Relaxed surfaces of HfTi4N4 (I4/m)

Miller indices refer to the conventional cell with roughly a = 6.9 Å, c = 4.3 Å. A slab's termination, or an adsorbate's site, needn't be the most stable one. Unless it was free, the lattice is the bulk crystal's, which may come from another functional.

A (310) slab with F added as an adsorbate (FHf8N32Ti32), relaxed in r2SCAN with the first 36 atoms held:
73
Lattice="8.4413 0 0 2.1103 10.8052 0 0 0 21.7086" pbc="T T F"
Hf 4.221 2.122 6.336
Hf 8.441 2.122 6.336
N 4.221 4.344 6.279
N 8.441 4.344 6.279
N 4.221 8.61 6.282
N 8.441 8.61 6.282
N 2.11 10.756 6.307
N 6.331 10.756 6.307
N 2.11 6.498 6.354
N 6.331 6.498 6.354
Ti 2.11 8.602 6.417
Ti 6.331 8.602 6.417
Ti 2.11 4.512 6.455
Ti 6.331 4.512 6.455
Ti 4.221 6.528 6.525
Ti 8.441 6.528 6.525
Ti 4.221 10.591 6.535
Ti 8.441 10.591 6.535
N 2.11 4.328 8.433
Ti 4.221 4.299 8.395
N 6.331 4.328 8.433
Ti 8.441 4.299 8.395
N 2.11 0.03 8.545
N 6.331 0.03 8.545
N 4.221 2.154 8.454
N 8.441 2.154 8.454
N 4.221 6.426 8.516
N 8.441 6.426 8.516
Ti 4.221 0.063 8.56
Ti 8.441 0.063 8.56
Ti 2.11 2.16 8.61
Ti 6.331 2.16 8.61
Ti 2.11 6.404 8.585
Ti 6.331 6.404 8.585
Hf 4.221 8.627 8.585
Hf 8.441 8.627 8.585
N 2.111 2.141 10.637
Ti 4.228 2.088 10.648
Ti 8.434 2.09 10.647
Hf 6.33 4.327 10.631
Hf 2.114 4.353 10.618
Ti 4.223 6.55 10.618
Ti 8.439 6.57 10.623
Ti 4.221 10.791 10.605
Ti 8.44 10.794 10.599
N 6.329 2.111 10.684
N 2.108 6.548 10.694
N 6.332 6.536 10.691
N 0.009 0.007 10.779
N 4.213 0.006 10.779
N 4.222 8.62 10.766
Ti 2.116 8.671 10.821
Ti 6.326 8.668 10.818
N 8.441 8.653 10.79
Ti 2.111 2.417 12.617
Ti 6.333 2.35 12.695
Ti 2.104 6.444 12.684
Ti 6.337 6.432 12.678
Ti 4.22 4.365 12.801
Ti 8.442 4.368 12.781
Ti 4.223 8.434 12.781
Ti 8.438 8.48 12.762
Hf 0.252 0.035 12.906
Hf 3.966 0.033 12.906
N 4.2 2.197 12.898
N 8.462 2.2 12.896
N 6.332 4.335 12.931
N 2.11 4.397 12.935
N 4.223 6.459 12.859
N 8.439 6.482 12.854
N 2.099 8.609 12.916
N 6.341 8.6 12.912
F 4.226 10.035 14.169
